Relaxed surfaces of Li2TiGeO5 (P4/nmm)

Miller indices refer to the conventional cell with roughly a = 6.6 Å, c = 4.4 Å. A slab's termination, or an adsorbate's site, needn't be the most stable one. Unless it was free, the lattice is the bulk crystal's, which may come from another functional.

A (101) slab (6 Ge, 12 Li, 30 O and 6 Ti atoms), relaxed in r2SCAN:
54
Lattice="6.6029 0 0 0 7.9518 0 0 0 25.7379" pbc="T T F"
O 3.092 3.363 7.364
O 0.089 3.543 7.385
Li 2.92 1.431 7.838
Ti 4.937 3.38 8.013
Ge 1.622 4.046 8.16
O 1.696 5.735 8.31
O 4.783 1.579 8.455
O 1.912 0.426 9.166
Li 0.325 6.627 9.224
Li 3.038 6.607 9.271
O 4.925 4.215 9.493
O 1.676 3.229 9.771
O 4.96 7.26 9.927
Ge 4.951 1.043 10.132
Ti 1.715 1.44 10.537
Li 6.506 3.747 10.843
Li 3.438 3.764 10.833
O 6.39 1.654 10.894
O 3.6 1.705 11.028
O 0.253 5.788 11.062
O 3.066 5.759 11.065
Ti 4.952 6.063 11.531
O 1.688 0.114 12.03
Ge 1.663 6.318 11.955
O 4.977 4.215 12.172
O 1.592 2.786 12.85
Li 3.397 0.863 12.871
Li 0.095 1.061 12.867
O 4.894 7.09 12.888
O 1.676 5.661 13.566
O 4.99 1.81 13.707
Ge 4.964 3.558 13.783
Ti 1.65 3.813 14.207
O 0.298 0.219 14.71
O 3.554 4.088 14.676
O 6.367 4.117 14.673
O 3.088 0.271 14.844
Li 0.137 6.112 14.905
Li 3.205 6.129 14.895
Ti 5.017 0.484 15.201
Ge 1.649 0.881 15.606
O 1.659 2.616 15.81
O 4.977 6.647 15.967
O 1.624 5.661 16.245
Li 3.627 3.249 16.514
Li 6.339 3.269 16.467
O 5.214 1.498 16.572
O 1.482 0.346 17.283
O 4.998 4.141 17.428
Ge 4.923 5.83 17.578
Ti 1.635 6.496 17.725
Li 6.222 0.494 17.9
O 3.391 6.333 18.353
O 6.393 6.514 18.374

A (001) slab (6 Ge, 12 Li, 30 O and 6 Ti atoms), relaxed in r2SCAN with the first 22 atoms held:
54
Lattice="6.6029 0 0 0 6.6029 0 0 0 27.9929" pbc="T T F"
Li 0 0 11.781
Li 3.301 0 11.781
Li 0 3.301 11.781
Li 3.301 3.301 11.781
O 1.651 1.651 12.775
O 4.952 0.242 12.96
O 4.952 3.059 12.96
O 0.242 4.952 12.96
O 3.059 4.952 12.96
Ti 4.952 4.952 13.515
Ge 4.952 1.651 13.996
Ge 1.651 4.952 13.996
Ti 1.651 1.651 14.478
O 3.543 1.651 15.032
O 6.361 1.651 15.032
O 1.651 3.543 15.032
O 1.651 6.361 15.032
O 4.952 4.952 15.218
Li 0 0 16.212
Li 3.301 0 16.212
Li 0 3.301 16.212
Li 3.301 3.301 16.212
Li 0.147 2.993 7.836
Li 3.155 2.993 7.836
O 1.651 1.975 8.389
O 4.952 2.903 8.424
O 0.232 4.721 8.544
O 3.069 4.721 8.544
O 4.952 0.12 8.624
Ti 4.952 4.922 9.1
Ge 1.651 4.907 9.547
Ge 4.952 1.565 9.571
Ti 1.651 1.695 10.085
O 1.651 6.368 10.506
O 3.543 1.659 10.607
O 6.362 1.659 10.607
O 1.651 3.558 10.694
O 4.952 4.882 10.806
O 1.651 1.581 17.186
O 4.952 0.256 17.298
O 0.241 4.961 17.385
O 3.06 4.961 17.385
O 4.952 3.067 17.486
Ti 4.952 4.996 17.908
Ge 4.952 1.606 18.446
Ge 1.651 4.867 18.422
Ti 1.651 1.62 18.893
O 3.533 1.419 19.449
O 6.371 1.419 19.449
O 1.651 3.422 19.369
O 4.952 5.277 19.604
O 1.651 6.205 19.568
Li 3.448 6.295 20.157
Li 6.456 6.295 20.157

A (100) slab (8 Ge, 16 Li, 40 O and 8 Ti atoms), relaxed in r2SCAN with the first 28 atoms held:
72
Lattice="7.9518 0 0 3.0138 7.3586 0 0 0 27.9058" pbc="T T F"
O 5.9 0.095 12.544
O 3.118 0.845 12.544
Ge 1.371 0.92 12.544
Ti 4.38 2.36 12.544
O 6.261 2.954 12.544
O 3.431 3.774 12.544
O 8.6 4.524 12.544
Ge 6.854 4.599 12.544
Ti 9.863 6.039 12.544
O 3.792 6.633 12.544
O 0.793 1.78 13.953
O 6.276 5.459 13.953
Li 3.976 0 14.195
Li 6.717 1.84 14.195
Li 1.507 3.679 14.195
Li 4.248 5.519 14.195
O 4.689 1.899 14.437
O 10.172 5.579 14.437
O 7.174 0.725 15.846
Ti 1.103 1.319 15.846
O 2.365 2.835 15.846
Ge 4.112 2.759 15.846
O 7.534 3.585 15.846
O 4.705 4.405 15.846
Ti 6.585 4.999 15.846
Ge 9.595 6.439 15.846
O 7.848 6.514 15.846
O 5.065 7.264 15.846
O 8.597 2 7.52
Li 6.721 1.733 7.75
O 4.828 1.874 7.785
Li 1.604 3.636 7.75
O 10.143 5.44 7.785
Li 3.873 0.292 7.917
Li 4.017 5.725 7.917
O 5.159 7.124 8.651
Ti 1.15 1.249 9.009
Ge 4.221 2.71 9.15
O 4.768 4.418 9.113
Ge 9.6 6.319 9.15
O 7.811 6.461 9.113
O 7.217 0.59 9.246
O 2.474 2.743 9.246
Ti 6.522 5.094 9.478
O 7.461 3.694 9.626
O 4.757 1.947 10.659
O 10.103 5.534 10.659
Li 6.834 1.889 10.819
Li 9.369 3.591 10.819
Li 4.228 0.06 11.071
O 0.854 1.69 11.07
Li 4.097 5.308 11.071
O 6.196 5.579 11.233
O 4.586 2.002 17.348
O 10.116 5.713 17.348
Li 4.175 0.008 17.429
Li 4.166 5.338 17.429
Li 6.723 1.579 17.686
Li 1.746 3.575 17.686
O 6.257 5.488 17.656
O 1.069 1.37 17.903
O 5.648 0.282 18.732
O 3.354 4.079 18.732
Ti 4.226 2.682 19.124
Ti 9.623 6.304 19.124
Ge 6.54 5.066 19.343
Ge 1.653 0.5 19.398
O 5.879 3.459 19.65
O 8.278 5.068 19.65
O 2.872 1.66 19.925
O 3.131 7.17 19.925
O 5.628 6.426 19.964
